Relaxed structures: P42/mnm TiO2(110) on Fm-3m Li3Sb(110)

3 cells of TiO2(110) on 2 of Li3Sb(110), with [1-10] along [001]; the film is strained by +4.0% and +0.6% in the plane and −1.2% along its normal. The learned potential PET-MAD placed the film on the substrate, for up to three pairs of terminations. DFT then relaxed up to 6 Å on each side of the interface, with the rest of the substrate held and the rest of the film rigid, and the same atoms of each slab alone.

The interface (60 Li, 72 O, 20 Sb and 36 Ti atoms), relaxed in r2SCAN+rVV10:
188
Lattice="0 6.5257 0 -9.2287 0 0 0 0 56" pbc="T T F"
Li -9.223 1.407 7.62
Li -4.608 1.407 7.62
Li -9.222 5.12 7.627
Li -4.608 5.12 7.627
Sb -6.916 0.004 7.68
Sb -2.302 0.004 7.68
Li -6.914 3.261 7.95
Li -2.3 3.261 7.95
Sb -9.227 3.265 9.854
Sb -4.613 3.265 9.854
Li -4.617 0 9.962
Li -0.003 0 9.962
Li -6.92 1.572 9.981
Li -2.306 1.572 9.981
Li -6.921 4.956 9.979
Li -2.307 4.956 9.979
Sb -6.921 0 12.246
Sb -2.307 0 12.246
Li -4.614 1.631 12.246
Li 0 1.631 12.246
Li -6.921 3.263 12.246
Li -2.307 3.263 12.246
Li -4.614 4.894 12.246
Li 0 4.894 12.246
Li -4.614 0 14.553
Li 0 0 14.553
Li -6.921 1.631 14.553
Li -2.307 1.631 14.553
Sb -4.614 3.263 14.553
Sb 0 3.263 14.553
Li -6.921 4.894 14.553
Li -2.307 4.894 14.553
Sb -6.921 0 16.86
Sb -2.307 0 16.86
Li -4.614 1.631 16.86
Li 0 1.631 16.86
Li -6.921 3.263 16.86
Li -2.307 3.263 16.86
Li -4.614 4.894 16.86
Li 0 4.894 16.86
Li -4.614 0 19.167
Li 0 0 19.167
Li -6.921 1.631 19.167
Li -2.307 1.631 19.167
Sb -4.614 3.263 19.167
Sb 0 3.263 19.167
Li -6.921 4.894 19.167
Li -2.307 4.894 19.167
Sb -6.921 0 21.474
Sb -2.307 0 21.474
Li -4.614 1.631 21.474
Li 0 1.631 21.474
Li -6.921 3.263 21.474
Li -2.307 3.263 21.474
Li -4.614 4.894 21.474
Li 0 4.894 21.474
Li -4.614 0 23.781
Li 0 0 23.781
Li -6.921 1.631 23.781
Li -2.307 1.631 23.781
Sb -4.614 3.263 23.781
Sb 0 3.263 23.781
Li -6.921 4.894 23.781
Li -2.307 4.894 23.781
Li -4.629 1.633 25.958
Li -4.629 4.893 25.957
Sb -6.913 0.001 26.123
Sb -2.351 0 26.132
Li -0.018 1.599 26.09
Li -0.019 4.929 26.092
Li -6.99 3.264 26.387
Li -2.282 3.263 26.427
Sb -4.638 3.264 28.147
Li -4.659 6.523 28.06
Sb -0.021 3.263 28.31
Li -9.202 0.007 28.467
Li -6.974 1.627 28.912
Li -2.282 1.563 28.925
Li -6.977 4.903 28.913
Li -2.278 4.967 28.923
O -7.736 0.002 29.827
O -1.464 0.002 29.833
O -4.67 0.002 29.903
Ti -4.756 3.272 30.838
O -6.317 2.015 30.912
O -3.059 1.992 30.927
O -6.316 4.516 30.91
O -3.058 4.538 30.928
Ti -6.381 0.005 31.102
Ti -3.345 0.004 31.161
Ti -0.239 0 31.217
O -0.079 1.984 31.267
Ti -7.872 3.263 31.316
Ti -1.628 3.263 31.331
O -0.082 4.546 31.268
O -7.72 0.003 32.416
O -4.701 0.005 32.41
O -1.659 0.004 32.421
O -7.716 3.275 33.123
O -4.688 3.272 33.057
O -1.661 3.262 33.127
Ti -6.179 3.332 34.328
Ti -3.262 3.271 34.321
Ti -7.908 0.034 34.37
Ti -4.834 0.066 34.396
O -6.23 1.291 34.372
O -3.168 1.278 34.37
O -0.067 1.299 34.355
O -6.212 5.248 34.369
O -3.148 5.239 34.368
O -0.076 5.247 34.356
Ti -1.768 6.504 34.383
Ti -0.092 3.277 34.538
O -7.767 3.269 35.61
O -4.691 3.269 35.61
O -1.614 3.269 35.61
O -7.767 0.006 36.32
O -4.691 0.006 36.32
O -1.615 0.006 36.32
Ti -6.229 0.007 37.568
Ti -3.152 0.007 37.568
Ti -0.076 0.007 37.568
O -6.229 1.997 37.568
O -3.153 1.997 37.568
O -0.076 1.997 37.568
Ti -7.767 3.27 37.568
Ti -4.691 3.27 37.568
Ti -1.614 3.27 37.568
O -6.229 4.542 37.569
O -3.153 4.542 37.569
O -0.076 4.542 37.569
O -7.767 0.006 38.816
O -4.691 0.006 38.816
O -1.614 0.006 38.816
O -7.767 3.269 39.526
O -4.691 3.269 39.526
O -1.615 3.269 39.526
Ti -7.767 0.007 40.775
Ti -4.691 0.007 40.775
Ti -1.614 0.007 40.775
O -6.229 1.28 40.775
O -3.153 1.28 40.775
O -0.076 1.28 40.775
Ti -6.229 3.27 40.775
Ti -3.152 3.27 40.775
Ti -0.076 3.27 40.775
O -6.229 5.259 40.774
O -3.153 5.259 40.774
O -0.076 5.259 40.774
O -7.767 3.269 42.022
O -4.691 3.269 42.022
O -1.614 3.269 42.022
O -7.767 0.006 42.732
O -4.691 0.006 42.732
O -1.615 0.006 42.732
Ti -6.232 0.17 43.87
Ti -3.156 0.17 43.87
Ti -0.08 0.17 43.87
O -6.236 1.966 43.967
O -3.159 1.966 43.967
O -0.083 1.966 43.967
O -6.229 4.563 43.992
O -3.153 4.563 43.992
O -0.076 4.563 43.992
Ti -7.753 3.416 44.073
Ti -4.677 3.416 44.073
Ti -1.601 3.416 44.073
O -7.753 0.021 45.222
O -4.676 0.021 45.222
O -1.6 0.021 45.222
O -7.793 3.254 45.899
O -4.717 3.254 45.899
O -1.64 3.254 45.899
Ti -7.725 6.524 47.006
Ti -4.649 6.524 47.006
Ti -1.573 6.524 47.006
O -6.181 1.212 47.311
O -3.105 1.212 47.311
O -0.029 1.212 47.311
O -6.183 5.301 47.297
O -3.107 5.301 47.297
O -0.03 5.301 47.297
Ti -9.156 3.259 47.385
Ti -6.079 3.259 47.385
Ti -3.003 3.259 47.385
O -7.697 3.261 48.403
O -4.62 3.261 48.403
O -1.544 3.261 48.403

The strained slab of P42/mnm TiO2(110) alone (72 O and 36 Ti atoms), relaxed in r2SCAN+rVV10:
108
Lattice="0 6.5257 0 -9.2287 0 0 0 0 32" pbc="T T F"
O -7.865 0.004 6.774
O -4.789 0.004 6.774
O -1.712 0.004 6.775
Ti -6.394 6.525 7.787
Ti -3.318 6.518 7.787
Ti -0.241 6.523 7.787
O -6.306 2.045 7.873
O -3.23 2.044 7.874
O -0.155 2.044 7.873
O -6.307 4.482 7.858
O -3.231 4.481 7.856
O -0.154 4.482 7.857
Ti -7.814 3.269 8.156
Ti -4.738 3.261 8.156
Ti -1.661 3.259 8.156
O -7.773 6.525 9.277
O -4.697 6.524 9.277
O -1.621 6.525 9.277
O -7.807 3.286 9.944
O -4.73 3.285 9.944
O -1.654 3.284 9.944
Ti -4.736 0.15 11.102
Ti -1.66 0.148 11.102
Ti -7.812 0.151 11.103
O -6.261 1.304 11.188
O -3.185 1.304 11.188
O -0.108 1.304 11.188
O -6.253 5.234 11.21
O -3.176 5.234 11.211
O -0.101 5.235 11.211
Ti -6.258 3.426 11.294
Ti -3.181 3.425 11.295
Ti -0.105 3.425 11.295
O -7.795 3.275 12.44
O -4.719 3.275 12.44
O -1.643 3.275 12.44
O -7.796 0.012 13.15
O -4.719 0.012 13.15
O -1.643 0.012 13.15
Ti -6.257 0.013 14.399
Ti -3.181 0.013 14.399
Ti -0.105 0.013 14.399
O -6.257 2.002 14.398
O -3.181 2.002 14.398
O -0.105 2.002 14.398
Ti -7.795 3.276 14.399
Ti -4.719 3.276 14.399
Ti -1.643 3.276 14.399
O -6.257 4.548 14.399
O -3.181 4.548 14.399
O -0.105 4.548 14.399
O -7.795 0.012 15.646
O -4.719 0.012 15.646
O -1.643 0.012 15.646
O -7.796 3.275 16.356
O -4.719 3.275 16.356
O -1.643 3.275 16.356
Ti -7.795 0.013 17.605
Ti -4.719 0.013 17.605
Ti -1.643 0.013 17.605
O -6.257 1.285 17.605
O -3.181 1.285 17.605
O -0.105 1.285 17.605
Ti -6.257 3.276 17.605
Ti -3.181 3.276 17.605
Ti -0.105 3.276 17.605
O -6.257 5.265 17.604
O -3.181 5.265 17.604
O -0.105 5.265 17.604
O -7.795 3.275 18.853
O -4.719 3.275 18.853
O -1.643 3.275 18.853
O -7.796 0.012 19.563
O -4.719 0.012 19.563
O -1.643 0.012 19.563
Ti -6.261 0.175 20.701
Ti -3.185 0.175 20.701
Ti -0.108 0.175 20.701
O -6.264 1.972 20.797
O -3.188 1.972 20.797
O -0.112 1.972 20.797
O -6.257 4.568 20.823
O -3.181 4.568 20.823
O -0.105 4.568 20.823
Ti -7.782 3.422 20.903
Ti -4.705 3.422 20.903
Ti -1.629 3.422 20.903
O -7.781 0.027 22.052
O -4.705 0.027 22.052
O -1.629 0.027 22.052
O -7.821 3.26 22.729
O -4.745 3.26 22.729
O -1.669 3.26 22.729
Ti -7.754 0.004 23.836
Ti -4.678 0.004 23.836
Ti -1.601 0.004 23.836
O -6.21 1.218 24.141
O -3.134 1.218 24.141
O -0.057 1.218 24.141
O -6.211 5.307 24.127
O -3.135 5.307 24.127
O -0.059 5.307 24.127
Ti -9.184 3.265 24.216
Ti -6.108 3.265 24.216
Ti -3.032 3.265 24.216
O -7.725 3.267 25.233
O -4.649 3.267 25.233
O -1.573 3.267 25.233
